Relaxed crystal structures

Eu2Br5 (P21/m), relaxed in r2SCAN+rVV10:
{"group": "P2_1/m", "cell": {"a": 7.72, "b": 4.238, "c": 13.426, "beta": 88.21}, "sites": [["Eu", "2e", 0.0645, 0.25, 0.1514], ["Eu", "2e", 0.5578, 0.25, 0.6538], ["Br", "2e", 0.1641, 0.25, 0.7756], ["Br", "2e", 0.1524, 0.25, 0.3705], ["Br", "2e", 0.4511, 0.25, 0.1799], ["Br", "2e", 0.6615, 0.25, 0.433], ["Br", "2e", 0.8033, 0.25, 0.9841]]}

SmBr3 (Cmcm), no spin, relaxed in r2SCAN+rVV10:
{"group": "Cmcm", "cell": {"a": 4.03, "b": 12.711, "c": 9.103}, "sites": [["Sm", "4c", 0, 0.2428, 0.25], ["Br", "4c", 0, 0.582, 0.25], ["Br", "8f", 0, 0.1457, 0.5657]]}
